Relaxed point defects in Al2WO6 (P-31m)

Each is one defect in a periodic cell, named by the atoms that it adds and removes. Nearby atoms may have rearranged, and its site needn't be the most stable one. Unless it was free, the lattice is the bulk crystal's, which may come from another functional.

One interstitial H atom (Al16HO48W8, charge -1), loosely relaxed in r2SCAN:
73
Lattice="9.5107 0 0 4.7553 8.2365 0 2.3777 -4.1182 8.5473" pbc="T T T"
Al 4.771 2.724 0.002
Al 9.515 5.471 0
O 1.58 -0.029 1.014
O 6.359 -0.027 1.01
O 8.744 1.327 1.022
O 3.98 1.35 1.022
O 6.358 2.732 1.017
O 3.981 4.111 1.004
O 8.734 4.098 1.016
O 6.349 5.468 1.008
O 11.115 5.459 1.009
O 13.456 6.805 0.986
O 8.734 6.851 1.022
O 11.072 2.659 1.102
W 9.456 -0.129 2.072
W 4.775 -0.011 2.132
W 7.145 4.113 2.132
W 11.95 4.186 2.163
H 10.685 1.997 2.27
O 10.312 -1.354 3.25
O 3.187 0.007 3.248
O 5.567 1.367 3.246
O 10.375 1.47 3.154
O 7.943 2.752 3.245
O 7.938 5.49 3.24
O 5.568 -1.369 3.253
O 7.937 -0.015 3.254
O 12.694 2.767 3.251
O 5.562 4.126 3.252
O 10.332 4.126 3.254
O 12.718 5.514 3.263
Al 2.401 -1.368 4.26
Al 7.142 -1.368 4.304
Al 7.152 1.372 4.265
Al 11.936 1.378 4.296
Al 4.781 2.744 4.268
Al 9.517 2.774 4.295
Al 9.526 5.493 4.261
Al 14.295 5.485 4.305
O 3.977 -1.372 5.29
O 8.736 -1.379 5.301
O 6.354 0 5.304
O 11.106 0.013 5.267
O 3.994 1.365 5.301
O 8.757 1.36 5.263
O 6.364 2.747 5.29
O 11.107 2.742 5.292
O 8.732 4.133 5.297
O 13.487 4.112 5.299
O 6.368 5.492 5.295
O 11.113 5.483 5.3
W 4.767 -0.019 6.408
W 9.535 -0.01 6.405
W 7.15 4.114 6.406
W 11.898 4.115 6.408
O 3.187 -2.76 7.525
O 7.938 -2.763 7.523
O 5.548 -1.38 7.539
O 10.317 -1.379 7.516
O 7.946 -0.025 7.502
O 12.703 -0.025 7.534
O 5.562 1.358 7.504
O 10.317 1.355 7.518
O 7.938 2.735 7.509
O 12.676 2.727 7.512
O 10.319 4.098 7.521
O 15.073 4.106 7.515
Al 4.77 -2.774 8.545
Al 9.522 -2.762 8.546
Al 11.898 -1.392 8.545
Al 7.157 1.338 8.492
Al 9.525 2.729 8.545
Al 14.253 2.727 8.493

One interstitial H atom (Al16HO48W8, atomic moments summing to 0.9 μB), loosely relaxed in r2SCAN:
73
Lattice="9.5107 0 0 4.7553 8.2365 0 2.3777 -4.1182 8.5473" pbc="T T T"
Al 2.391 1.348 0.002
Al 4.769 2.725 0.002
Al 9.52 2.727 0
Al 9.515 5.472 0.002
Al 7.146 6.85 0.001
O 1.579 -0.026 1.012
O 6.351 -0.025 1.01
O 8.742 1.329 1.018
O 3.981 1.35 1.024
O 6.36 2.737 1.018
O 3.977 4.11 1.005
O 8.726 4.101 1.019
O 6.35 5.466 1.009
O 11.115 5.46 1.009
O 13.455 6.805 0.984
O 8.737 6.856 1.024
O 11.072 2.663 1.101
W 9.456 -0.127 2.073
W 4.775 -0.011 2.132
W 7.145 4.112 2.132
W 11.951 4.187 2.162
H 10.686 1.995 2.269
O 3.194 0.004 3.247
O 5.564 1.362 3.245
O 10.378 1.469 3.154
O 7.942 2.753 3.243
O 7.935 5.484 3.238
O 5.566 -1.368 3.251
O 10.313 -1.357 3.251
O 7.938 -0.016 3.256
O 12.696 2.767 3.252
O 5.569 4.124 3.251
O 10.337 4.125 3.253
O 12.717 5.512 3.264
Al 2.401 -1.37 4.259
Al 7.142 -1.367 4.304
Al 7.154 1.37 4.264
Al 11.936 1.377 4.294
Al 4.781 2.743 4.268
Al 9.52 2.77 4.291
Al 9.527 5.491 4.258
Al 14.297 5.485 4.306
O 3.982 -1.37 5.293
O 8.741 -1.375 5.306
O 6.347 -0.001 5.308
O 11.102 0.01 5.273
O 3.995 1.361 5.306
O 8.759 1.358 5.272
O 6.369 2.75 5.293
O 11.114 2.746 5.298
O 8.727 4.128 5.298
O 13.482 4.111 5.304
O 6.371 5.489 5.3
O 11.114 5.481 5.305
W 4.766 -0.02 6.41
W 9.536 -0.009 6.403
W 7.151 4.114 6.407
W 11.897 4.114 6.407
O 3.181 -2.763 7.519
O 7.934 -2.766 7.519
O 5.546 -1.378 7.532
O 10.315 -1.374 7.51
O 7.952 -0.023 7.498
O 12.707 -0.022 7.529
O 5.557 1.355 7.5
O 10.311 1.352 7.515
O 7.937 2.737 7.504
O 12.674 2.73 7.507
O 10.325 4.103 7.518
O 15.077 4.107 7.51
Al 9.522 -2.761 8.546
Al 7.156 1.338 8.493
Al 14.252 2.727 8.493

Si in place of one Al atom (Al39O120SiW20, charge +1), loosely relaxed in r2SCAN:
180
Lattice="-4.7553 8.2365 8.5473 -4.7553 -8.2365 8.5473 9.5107 8.2365 4.2736" pbc="T T T"
W 0.016 -0.006 2.151
O -1.572 0.014 3.234
O 0.784 1.368 3.249
O 3.153 2.749 3.234
O -1.586 2.755 3.249
O -1.588 -2.752 3.255
Al -2.378 -1.373 4.273
Al -2.38 1.374 4.278
Al 2.376 1.37 4.277
Al 0.001 2.747 4.282
Al 4.762 5.491 4.28
Al 7.131 6.869 4.275
O -0.789 -1.365 5.293
O 1.577 -0.002 5.3
O -0.79 1.367 5.301
O 1.59 2.751 5.303
O -0.8 4.12 5.302
O 3.954 4.116 5.294
O 1.591 5.485 5.301
O 6.35 5.488 5.303
O 3.971 6.872 5.298
O 6.341 8.246 5.3
W -2.364 -4.128 6.396
W -0.003 0.002 6.411
W -2.379 4.117 6.412
W 2.378 4.117 6.411
W 4.759 8.239 6.41
O -1.608 -2.761 7.522
O -3.971 -1.378 7.52
O 0.778 -1.37 7.516
O -1.579 -0.001 7.519
O -3.968 1.361 7.521
O 0.787 1.365 7.522
O -1.592 2.755 7.521
O 3.167 2.751 7.518
O -3.955 4.124 7.519
O 0.803 4.117 7.527
O 5.557 4.121 7.518
O -1.594 5.487 7.517
O 3.165 5.484 7.52
O -3.967 6.89 7.521
O 0.785 6.871 7.522
O 5.547 6.87 7.521
O 3.181 8.241 7.517
O 5.543 9.601 7.524
O -4.007 -6.796 7.558
O -4 -4.191 7.557
Si -4.755 -5.491 8.547
Al -4.755 -2.759 8.547
Al -0.007 -2.75 8.547
Al -2.382 -1.371 8.546
Al -2.379 1.372 8.549
Al 2.379 1.37 8.543
Al -4.755 2.748 8.547
Al 4.757 2.747 8.538
Al -4.755 5.497 8.547
Al -0.006 5.491 8.54
Al 4.754 5.491 8.543
Al -2.375 6.868 8.546
Al 2.382 6.872 8.539
Al 2.376 9.61 8.548
Al 0 2.745 8.552
Al 4.75 10.975 8.555
O -3.251 -5.486 9.536
O -0.816 -4.129 9.574
O -3.168 -2.757 9.574
O -0.789 -1.367 9.572
O -3.18 -0.003 9.572
O 1.574 -0.002 9.569
O -0.788 1.366 9.574
O 3.971 1.369 9.571
O 1.604 2.749 9.586
O -3.166 2.756 9.573
O -0.8 4.121 9.573
O 3.954 4.114 9.572
O -3.165 5.488 9.572
O 1.597 5.483 9.578
O 6.336 5.473 9.587
O -0.787 6.871 9.571
O 3.967 6.871 9.569
O -3.18 8.242 9.574
O 1.574 8.236 9.572
O 6.334 8.233 9.572
O -0.799 9.602 9.576
O 3.964 9.598 9.576
O 1.589 10.991 9.574
O 6.342 10.99 9.573
O 3.955 12.359 9.57
W -2.378 -4.1 10.7
W -4.755 -0.004 10.683
W 0 0 10.683
W -2.377 4.12 10.683
W 2.379 4.136 10.668
W 0 8.236 10.685
W 4.756 8.233 10.685
W 2.377 12.357 10.684
O -3.953 -4.121 11.795
O -6.335 -2.764 11.781
O -1.597 -2.754 11.79
O -3.966 -1.365 11.799
O 0.788 -1.365 11.797
O -6.333 -0.003 11.796
O -1.574 0 11.796
O 3.181 0.006 11.793
O -3.964 1.361 11.792
O 0.799 1.366 11.791
O -6.341 2.753 11.795
O -1.589 2.754 11.793
O 3.251 2.751 11.831
O -3.955 4.123 11.797
O 0.816 4.107 11.794
O -1.586 5.483 11.797
O 3.168 5.479 11.794
O -3.96 6.88 11.788
O 0.79 6.869 11.795
O -1.574 8.235 11.799
O 3.181 8.233 11.796
O 0.788 9.602 11.794
O 3.166 10.992 11.794
O 0.801 12.358 11.795
O 3.166 13.725 11.795
Al -4.754 -2.745 12.826
Al -7.132 -1.373 12.821
Al -2.381 -1.365 12.829
Al -7.13 1.374 12.816
Al -2.376 1.373 12.82
Al 2.388 1.38 12.819
Al -4.75 2.739 12.813
Al 0.002 2.741 12.817
Al -4.755 5.492 12.822
Al 0.007 5.487 12.821
Al -2.365 6.863 12.83
Al 2.382 6.865 12.823
Al 2.379 9.609 12.819
Al 0.001 10.982 12.816
O -5.546 -1.366 13.847
O -5.542 1.365 13.844
O -0.784 1.365 13.844
O 4.007 1.441 13.81
O -3.164 2.754 13.845
O 1.595 2.752 13.846
O 4 4.045 13.81
O -0.799 4.117 13.846
O -3.167 5.485 13.845
O 1.607 5.476 13.846
O 3.971 6.858 13.847
O 1.579 8.236 13.848
O -0.787 9.602 13.845
O 3.968 9.598 13.847
O 1.593 10.992 13.847
O 3.955 12.361 13.848
O 3.968 15.127 13.846
O -3.181 0.004 13.851
O -5.56 4.11 13.855
O -0.777 6.867 13.851
W -4.758 0.002 14.958
W -2.378 4.116 14.958
W 2.364 4.108 14.972
W 0.003 8.239 14.956
W 2.38 12.355 14.955
O -6.341 0.01 16.068
O -3.971 1.365 16.071
O -6.349 2.752 16.069
O -1.59 2.754 16.069
O -3.956 4.117 16.069
O 0.805 4.11 16.06
O -1.588 5.485 16.069
O 0.789 6.872 16.074
O -1.577 8.234 16.067
O 0.791 9.603 16.066
Al -7.143 1.379 17.096
Al -4.756 2.741 17.097
Al 0 5.493 17.093
Al -2.39 6.863 17.085
O -3.169 5.483 18.118
O 1.589 5.485 18.113
O -0.794 6.881 18.127
O 1.573 8.251 18.134
O 1.588 10.991 18.119
W -0.015 8.23 19.216

Si in place of one Al atom (Al15O48SiW8, charge +1), loosely relaxed in HSE06:
72
Lattice="9.5107 0 0 4.7553 8.2365 0 2.3777 -4.1182 8.5473" pbc="T T T"
Al 2.366 1.379 0
Al 7.142 1.378 -0.001
Al 4.756 2.735 -0.001
Si 9.51 2.744 0
Al 4.753 5.489 -0.001
Al 9.512 5.476 0.001
Al 7.139 6.866 0
Al 11.881 6.868 0
O 1.566 0.001 1.028
O 6.331 0.008 1.031
O 3.962 1.36 1.031
O 8.768 1.433 0.991
O 6.354 2.757 1.031
O 11.016 2.755 0.989
O 8.748 4.04 0.989
O 3.935 4.107 1.026
O 6.361 5.47 1.028
O 11.103 5.474 1.03
O 8.732 6.866 1.03
O 13.48 6.89 1.026
W 4.754 -0.003 2.129
W 9.528 -0.011 2.144
W 7.116 4.109 2.144
W 11.889 4.136 2.144
O 5.544 -1.355 3.245
O 10.295 -1.358 3.234
O 3.185 -0.001 3.243
O 7.946 0.009 3.239
O 10.286 1.359 3.246
O 12.656 2.753 3.227
O 5.568 4.112 3.239
O 10.321 4.119 3.244
O 7.928 5.466 3.227
O 12.672 5.475 3.236
O 5.534 1.362 3.253
O 7.922 2.763 3.253
Al 2.388 -1.375 4.268
Al 7.134 -1.374 4.273
Al 7.13 1.375 4.259
Al 11.883 1.368 4.274
Al 4.739 2.734 4.274
Al 9.515 2.754 4.278
Al 9.517 5.494 4.273
Al 14.267 5.486 4.288
O 3.973 -1.36 5.302
O 8.737 -1.362 5.308
O 6.323 -0.001 5.31
O 11.076 -0.01 5.299
O 3.958 1.346 5.319
O 8.729 1.357 5.312
O 6.346 2.764 5.308
O 11.104 2.757 5.303
O 8.698 4.131 5.318
O 13.458 4.11 5.293
O 6.356 5.478 5.294
O 11.11 5.478 5.301
W 4.771 -0.01 6.402
W 9.511 0.019 6.403
W 7.118 4.106 6.402
W 11.886 4.116 6.418
O 7.929 -2.759 7.514
O 5.537 -1.359 7.516
O 7.953 -0.01 7.52
O 5.525 1.353 7.52
O 10.295 1.356 7.517
O 12.669 2.749 7.516
O 7.917 2.772 7.518
O 10.312 4.127 7.516
O 15.077 4.122 7.516
O 3.118 -2.682 7.556
O 10.38 -1.363 7.555
O 12.651 -0.076 7.557

Si in place of one Al atom (Al15O48SiW8, atomic moments summing to 1 μB), loosely relaxed in HSE06:
72
Lattice="9.5107 0 0 4.7553 8.2365 0 2.3777 -4.1182 8.5473" pbc="T T T"
Al 7.139 1.392 0.007
Al 4.76 2.733 0.011
Si 9.513 2.752 0.008
Al 4.76 5.49 0.008
Al 9.516 5.466 0.008
Al 7.131 6.852 0.005
O 1.567 0 1.029
O 6.327 0.004 1.027
O 3.95 1.35 1.028
O 8.766 1.436 0.996
O 6.318 2.728 0.989
O 11.03 2.752 0.987
O 8.797 4.043 0.955
O 3.93 4.11 1.025
O 6.341 5.477 0.991
O 11.113 5.481 1.027
O 8.731 6.862 1.029
O 13.474 6.894 1.03
W 4.754 -0.004 2.134
W 9.528 -0.005 2.144
W 7.129 4.098 2.138
W 11.885 4.134 2.144
O 5.556 -1.351 3.246
O 10.295 -1.354 3.23
O 3.187 0.003 3.245
O 7.945 0.007 3.239
O 10.292 1.358 3.246
O 12.646 2.747 3.226
O 10.321 4.118 3.245
O 12.664 5.478 3.237
O 5.538 1.36 3.251
O 7.937 2.753 3.293
O 5.518 4.118 3.274
O 7.947 5.498 3.276
Al 4.744 2.75 4.248
Al 2.396 -1.388 4.263
Al 7.138 -1.372 4.277
Al 7.138 1.383 4.252
Al 11.882 1.363 4.276
Al 9.511 2.752 4.272
Al 9.507 5.495 4.259
Al 14.274 5.473 4.275
O 3.985 -1.352 5.311
O 8.74 -1.375 5.299
O 6.333 0.005 5.307
O 11.085 -0.016 5.291
O 3.967 1.355 5.313
O 8.733 1.355 5.315
O 11.097 2.749 5.302
O 6.343 2.763 5.323
O 8.7 4.132 5.338
O 13.445 4.104 5.302
O 6.351 5.482 5.315
O 11.1 5.478 5.299
W 4.773 -0.007 6.403
W 9.515 0.009 6.401
W 7.115 4.111 6.401
W 11.882 4.115 6.41
O 7.917 -2.768 7.506
O 5.546 -1.36 7.517
O 10.386 -1.363 7.54
O 12.667 -0.072 7.543
O 7.952 -0.013 7.501
O 5.534 1.36 7.522
O 10.302 1.352 7.505
O 12.665 2.743 7.518
O 7.913 2.772 7.52
O 10.305 4.119 7.522
O 15.066 4.129 7.526
O 3.12 -2.673 7.562
Al 4.739 -2.741 8.541
Al 14.261 2.755 8.543

Sn in place of one Al atom (Al15O48SnW8, charge -1), loosely relaxed in r2SCAN:
72
Lattice="9.5107 0 0 4.7553 8.2365 0 2.3777 -4.1182 8.5473" pbc="T T T"
Al 2.453 1.337 0.004
Al 7.049 1.333 0.005
Sn 9.501 2.747 0.004
Al 4.753 2.771 0.003
Al 4.751 5.497 0.005
Al 9.51 5.587 0.002
Al 7.112 6.859 0.005
Al 11.903 6.862 0.007
O 1.574 0.001 1.022
O 6.314 -0.029 1.031
O 3.994 1.378 1.031
O 6.338 2.763 1.021
O 3.973 4.136 1.032
O 6.323 5.501 1.035
O 11.106 5.484 1.028
O 8.696 6.899 1.031
O 13.48 6.851 1.034
O 8.611 1.291 1.079
O 11.214 2.699 1.071
O 8.699 4.26 1.08
W 9.523 -0.051 2.173
W 4.742 0.002 2.157
W 7.081 4.148 2.169
W 11.928 4.157 2.171
O 5.543 1.383 3.239
O 10.291 1.37 3.246
O 7.919 2.768 3.226
O 10.315 4.122 3.239
O 5.536 -1.363 3.262
O 10.299 -1.381 3.288
O 3.158 0 3.264
O 7.918 -0.014 3.257
O 12.678 2.759 3.269
O 5.526 4.135 3.281
O 7.907 5.507 3.28
O 12.694 5.503 3.272
Al 7.132 1.379 4.224
Al 9.511 2.758 4.247
Al 2.382 -1.366 4.311
Al 7.129 -1.367 4.278
Al 11.882 1.378 4.28
Al 4.741 2.746 4.277
Al 9.5 5.493 4.277
Al 14.263 5.5 4.331
O 3.966 -1.352 5.319
O 8.696 -1.36 5.301
O 6.35 0.017 5.284
O 11.08 0.004 5.313
O 3.968 1.377 5.288
O 8.701 1.385 5.271
O 6.336 2.731 5.276
O 11.083 2.749 5.294
O 8.716 4.108 5.276
O 13.475 4.122 5.317
O 6.351 5.487 5.331
O 11.092 5.488 5.295
W 4.802 0.029 6.387
W 9.464 0.05 6.386
W 7.127 4.068 6.385
W 11.879 4.119 6.399
O 3.276 -2.821 7.476
O 7.88 -2.741 7.524
O 10.171 -1.413 7.479
O 5.541 -1.348 7.529
O 7.909 0.024 7.523
O 12.692 0.138 7.484
O 5.56 1.385 7.527
O 10.292 1.375 7.534
O 7.918 2.738 7.522
O 12.694 2.783 7.525
O 10.316 4.092 7.527
O 15.068 4.121 7.536

Sn in place of one Al atom (Al39O120SnW20, charge +1), loosely relaxed in r2SCAN:
180
Lattice="-4.7553 8.2365 8.5473 -4.7553 -8.2365 8.5473 9.5107 8.2365 4.2736" pbc="T T T"
W 0.017 -0.051 2.164
O 0.781 1.358 3.236
O -1.591 2.77 3.233
O -1.579 -2.756 3.251
O -1.57 -0.009 3.256
O 3.182 2.766 3.258
Al -2.371 -1.372 4.274
Al 2.383 1.377 4.269
Al 0.003 2.749 4.267
Al 4.771 5.497 4.295
Al 7.14 6.851 4.275
O -0.777 -1.365 5.299
O 1.58 0.006 5.296
O -0.787 1.371 5.293
O 1.592 2.754 5.295
O -0.8 4.12 5.293
O 3.962 4.123 5.309
O 1.594 5.485 5.296
O 6.352 5.485 5.308
O 3.964 6.873 5.307
O 6.314 8.208 5.298
W -2.322 -4.101 6.383
W 0.001 0.01 6.408
W -2.378 4.116 6.406
W 2.381 4.116 6.411
W 4.75 8.235 6.419
O -3.939 -3.984 7.479
O -1.571 -2.742 7.515
O 0.789 -1.36 7.516
O -3.95 -1.331 7.523
O -1.573 0.007 7.517
O -3.967 1.373 7.519
O 0.791 1.368 7.519
O -1.591 2.755 7.516
O 3.169 2.754 7.525
O -3.951 4.115 7.518
O 0.799 4.124 7.512
O 5.561 4.119 7.528
O -1.592 5.485 7.513
O 3.167 5.485 7.525
O -3.967 6.853 7.514
O 0.797 6.872 7.514
O 5.545 6.874 7.524
O 3.176 8.242 7.521
O 5.543 9.605 7.522
Sn -4.755 -5.491 8.547
Al -4.753 -2.651 8.548
Al 0.013 -2.739 8.544
Al -2.363 -1.363 8.542
Al -2.378 1.377 8.546
Al -4.752 2.747 8.547
Al -0.005 2.749 8.539
Al -4.753 5.478 8.548
Al -0.011 5.497 8.525
Al -2.38 6.851 8.546
Al 2.385 6.873 8.535
Al 2.374 9.611 8.548
Al 7.135 9.612 8.54
Al 2.378 1.377 8.553
Al 4.757 2.748 8.553
Al 4.758 5.492 8.551
Al 4.747 10.975 8.559
O -3.042 -5.536 9.617
O -0.779 -4.106 9.579
O -3.153 -2.751 9.58
O -0.785 -1.366 9.569
O -3.176 0.003 9.575
O 1.577 0.003 9.574
O -0.787 1.366 9.572
O 3.981 1.358 9.587
O -3.162 2.756 9.574
O 1.58 2.766 9.562
O -0.803 4.125 9.566
O 3.942 4.116 9.585
O -3.165 5.481 9.571
O 1.573 5.499 9.562
O 6.361 5.488 9.564
O -0.785 6.873 9.573
O 3.97 6.875 9.573
O -3.181 8.232 9.578
O 1.584 8.232 9.573
O 6.332 8.241 9.57
O -0.746 9.601 9.571
O 3.962 9.606 9.574
O 1.596 10.993 9.574
O 6.344 10.99 9.565
O 3.955 12.356 9.575
W -2.331 -4.077 10.716
W -4.75 0.014 10.689
W -0.007 -0.005 10.676
W -2.373 4.119 10.68
W 2.336 4.159 10.653
W 0.012 8.232 10.692
W 4.757 8.251 10.677
W 2.378 12.356 10.688
O -3.937 -4.119 11.782
O -6.355 -2.748 11.803
O -1.567 -2.737 11.806
O -3.965 -1.362 11.795
O 0.791 -1.364 11.794
O -6.326 0.004 11.797
O -1.579 -0.004 11.794
O 3.186 -0.005 11.79
O -3.957 1.369 11.794
O 0.751 1.364 11.797
O 3.046 2.7 11.75
O -6.339 2.753 11.802
O -1.59 2.756 11.794
O -3.949 4.12 11.793
O 0.784 4.131 11.789
O -1.592 5.488 11.798
O 3.157 5.485 11.788
O -3.953 6.854 11.802
O 0.79 6.871 11.799
O -1.571 8.239 11.795
O 3.182 8.24 11.792
O 0.793 9.602 11.796
O 3.168 10.993 11.793
O 0.809 12.362 11.802
O 3.17 13.718 11.797
Al -4.752 -2.744 12.816
Al -7.134 -1.372 12.82
Al -2.379 -1.363 12.832
Al 2.299 1.329 12.82
Al -7.128 1.375 12.828
Al -2.368 1.375 12.82
Al -4.741 2.738 12.809
Al -0.01 2.757 12.82
Al -4.744 5.489 12.822
Al -0.008 5.497 12.824
Al -2.362 6.868 12.838
Al 2.368 6.874 12.825
Al 2.383 9.613 12.821
Al 0.011 10.986 12.83
O -5.538 -1.362 13.843
O -3.171 0.006 13.847
O -5.537 1.367 13.847
O -3.161 2.754 13.845
O -5.53 4.12 13.843
O -0.802 4.121 13.847
O -3.16 5.485 13.85
O 3.955 6.906 13.845
O -0.784 9.605 13.85
O 3.973 9.61 13.849
O 3.956 12.351 13.85
O 3.86 1.289 13.89
O -0.785 1.368 13.852
O 1.588 2.763 13.851
O 3.944 4.253 13.889
O 1.575 5.497 13.854
O -0.783 6.876 13.853
O 1.578 8.244 13.851
O 1.597 10.991 13.852
O 3.973 15.09 13.853
W -4.743 -0.002 14.949
W -2.375 4.118 14.958
W 2.326 4.135 14.984
W 0.004 8.247 14.96
W 2.384 12.353 14.962
O -8.61 1.29 16.026
O -6.308 -0.029 16.07
O -3.965 1.368 16.065
O -6.338 2.762 16.064
O -1.589 2.754 16.07
O -3.948 4.122 16.068
O 0.779 4.122 16.072
O -1.59 5.485 16.066
O 0.783 6.872 16.07
O -1.574 8.242 16.073
O 0.794 9.607 16.075
Al -7.05 1.328 17.096
Al -4.74 2.757 17.095
Al -0.007 5.489 17.093
Al -2.388 6.869 17.079
O -3.158 5.488 18.118
O 1.584 5.481 18.117
O -0.796 6.855 18.114
O 1.576 8.227 18.113
O 1.596 11.005 18.134
W -0.012 8.185 19.205

Sn in place of one Al atom (Al15O48SnW8, charge +1), loosely relaxed in HSE06:
72
Lattice="9.5107 0 0 4.7553 8.2365 0 2.3777 -4.1182 8.5473" pbc="T T T"
Al 2.452 1.33 0.002
Al 7.056 1.328 -0.001
Sn 9.508 2.744 0
Al 4.755 2.763 -0.001
Al 4.753 5.488 -0.001
Al 9.513 5.575 0
Al 7.116 6.852 0
Al 11.905 6.853 0
O 1.56 -0.006 1.034
O 6.311 -0.035 1.029
O 4 1.364 1.032
O 6.354 2.774 1.034
O 3.962 4.125 1.034
O 6.332 5.487 1.035
O 11.114 5.467 1.035
O 8.702 6.898 1.03
O 13.487 6.857 1.035
O 8.631 1.287 1.066
O 11.21 2.706 1.066
O 8.692 4.239 1.065
W 4.748 -0.006 2.147
W 9.531 -0.06 2.166
W 7.08 4.14 2.165
W 11.928 4.155 2.167
O 5.54 -1.363 3.249
O 7.941 -0.018 3.244
O 10.285 1.349 3.235
O 5.538 1.369 3.23
O 7.922 2.769 3.214
O 10.33 4.12 3.228
O 10.296 -1.381 3.27
O 3.18 -0.004 3.252
O 12.676 2.765 3.254
O 5.551 4.133 3.27
O 7.903 5.483 3.264
O 12.695 5.481 3.262
Al 7.136 1.372 4.208
Al 9.517 2.754 4.242
Al 2.389 -1.373 4.304
Al 7.131 -1.375 4.273
Al 11.888 1.371 4.274
Al 4.74 2.736 4.273
Al 9.506 5.487 4.273
Al 14.268 5.493 4.338
O 3.979 -1.352 5.319
O 8.712 -1.353 5.303
O 6.34 0.017 5.283
O 11.067 -0.006 5.31
O 3.979 1.359 5.292
O 8.709 1.369 5.276
O 6.356 2.738 5.277
O 11.098 2.754 5.295
O 8.701 4.101 5.282
O 13.466 4.11 5.315
O 6.361 5.475 5.332
O 11.102 5.478 5.298
W 4.808 0.014 6.38
W 9.47 0.047 6.38
W 7.127 4.059 6.381
W 11.88 4.113 6.4
O 3.263 -2.829 7.481
O 7.881 -2.754 7.516
O 10.186 -1.407 7.48
O 5.537 -1.347 7.511
O 7.927 0.013 7.512
O 12.704 0.117 7.48
O 5.554 1.368 7.512
O 10.286 1.352 7.512
O 7.918 2.738 7.511
O 12.691 2.78 7.515
O 10.326 4.085 7.517
O 15.09 4.114 7.512

Sn in place of one Al atom (Al15O48SnW8, atomic moments summing to 1 μB), loosely relaxed in HSE06:
72
Lattice="9.5107 0 0 4.7553 8.2365 0 2.3777 -4.1182 8.5473" pbc="T T T"
Al 2.443 1.311 0.02
Al 7.059 1.333 0.006
Sn 9.505 2.73 0.004
Al 4.748 5.497 0.002
Al 7.115 6.859 0.014
Al 11.912 6.854 0.007
O 1.616 -0.024 0.997
O 6.307 -0.034 1.025
O 8.598 1.301 1.043
O 4.006 1.366 1.028
O 6.342 2.776 1.036
O 3.959 4.122 1.031
O 6.329 5.481 1.037
O 11.108 5.466 1.033
O 13.472 6.845 0.998
O 8.719 6.892 1.027
O 11.214 2.707 1.071
O 8.691 4.243 1.066
W 4.747 -0.008 2.147
W 9.524 -0.057 2.161
W 7.08 4.141 2.162
W 11.927 4.156 2.164
O 5.527 1.371 3.233
O 7.922 2.772 3.214
O 10.335 4.122 3.231
O 5.531 -1.367 3.252
O 10.329 -1.4 3.309
O 3.185 -0.001 3.253
O 7.889 -0.018 3.272
O 10.298 1.365 3.272
O 12.683 2.769 3.256
O 5.552 4.129 3.269
O 7.915 5.476 3.261
O 12.697 5.48 3.257
Al 7.137 1.366 4.19
Al 9.521 2.743 4.235
Al 2.38 -1.377 4.29
Al 7.137 -1.364 4.259
Al 11.876 1.371 4.26
Al 4.742 2.739 4.278
Al 9.506 5.483 4.278
Al 14.282 5.513 4.328
O 3.97 -1.355 5.312
O 8.705 -1.351 5.319
O 6.325 0.014 5.295
O 11.068 -0.002 5.33
O 3.969 1.358 5.291
O 8.703 1.37 5.289
O 6.356 2.73 5.269
O 11.109 2.761 5.3
O 8.712 4.093 5.274
O 13.473 4.121 5.308
O 6.369 5.469 5.333
O 11.108 5.485 5.293
W 4.802 0.008 6.381
W 9.472 0.046 6.379
W 7.128 4.057 6.385
W 11.885 4.116 6.397
O 3.268 -2.834 7.46
O 7.887 -2.751 7.518
O 5.529 -1.356 7.513
O 10.175 -1.403 7.476
O 7.917 0.018 7.517
O 12.697 0.114 7.481
O 5.543 1.362 7.504
O 10.283 1.365 7.519
O 7.922 2.731 7.493
O 12.699 2.78 7.513
O 10.342 4.089 7.504
O 15.086 4.111 7.494
Al 7.131 -1.352 8.542
Al 11.888 1.451 8.539

Ru in place of one Al atom (Al15O48RuW8, charge -1), loosely relaxed in r2SCAN:
72
Lattice="9.5107 0 0 4.7553 8.2365 0 2.3777 -4.1182 8.5473" pbc="T T T"
Al 2.396 1.358 0.002
Ru 9.512 2.745 0
Al 4.755 2.754 0.001
Al 4.756 5.49 -0.001
Al 7.123 6.857 0
O 1.576 0.002 1.02
O 6.322 -0.016 1.024
O 3.981 1.362 1.027
O 6.35 2.751 1.019
O 3.978 4.124 1.03
O 6.326 5.5 1.031
O 11.097 5.477 1.021
O 13.472 6.843 1.032
O 8.715 6.883 1.025
O 8.666 1.278 1.08
O 11.207 2.737 1.085
O 8.672 4.22 1.084
W 4.753 -0.004 2.142
W 9.507 -0.028 2.145
W 7.117 4.137 2.144
W 11.91 4.124 2.144
O 5.54 -1.371 3.243
O 5.543 1.362 3.234
O 10.308 1.362 3.24
O 7.916 2.746 3.227
O 10.311 4.125 3.244
O 10.31 -1.378 3.269
O 3.182 -0.003 3.252
O 7.93 -0.014 3.251
O 12.69 2.757 3.261
O 5.539 4.121 3.264
O 7.904 5.494 3.268
O 12.685 5.495 3.265
Al 9.51 2.74 4.242
Al 2.373 -1.373 4.303
Al 7.13 -1.376 4.273
Al 7.136 1.371 4.258
Al 11.89 1.373 4.274
Al 4.761 2.747 4.274
Al 9.504 5.486 4.273
Al 14.267 5.493 4.288
O 3.973 -1.372 5.303
O 8.709 -1.364 5.296
O 6.347 0.001 5.28
O 11.09 0.008 5.305
O 3.979 1.373 5.285
O 8.718 1.38 5.277
O 6.34 2.734 5.282
O 11.1 2.755 5.295
O 8.711 4.096 5.278
O 13.462 4.118 5.311
O 6.338 5.481 5.319
O 11.095 5.482 5.304
W 4.772 0.014 6.403
W 9.485 0.009 6.401
W 7.142 4.094 6.402
W 11.885 4.115 6.405
O 3.236 -2.838 7.463
O 7.902 -2.754 7.522
O 5.536 -1.366 7.525
O 10.197 -1.372 7.466
O 7.907 0.007 7.515
O 12.728 0.101 7.462
O 5.561 1.381 7.515
O 10.3 1.363 7.526
O 7.928 2.726 7.515
O 12.681 2.765 7.519
O 10.319 4.104 7.522
O 15.07 4.122 7.528
Al 9.491 -2.757 8.546
Al 11.886 1.394 8.546
Al 14.275 2.74 8.546
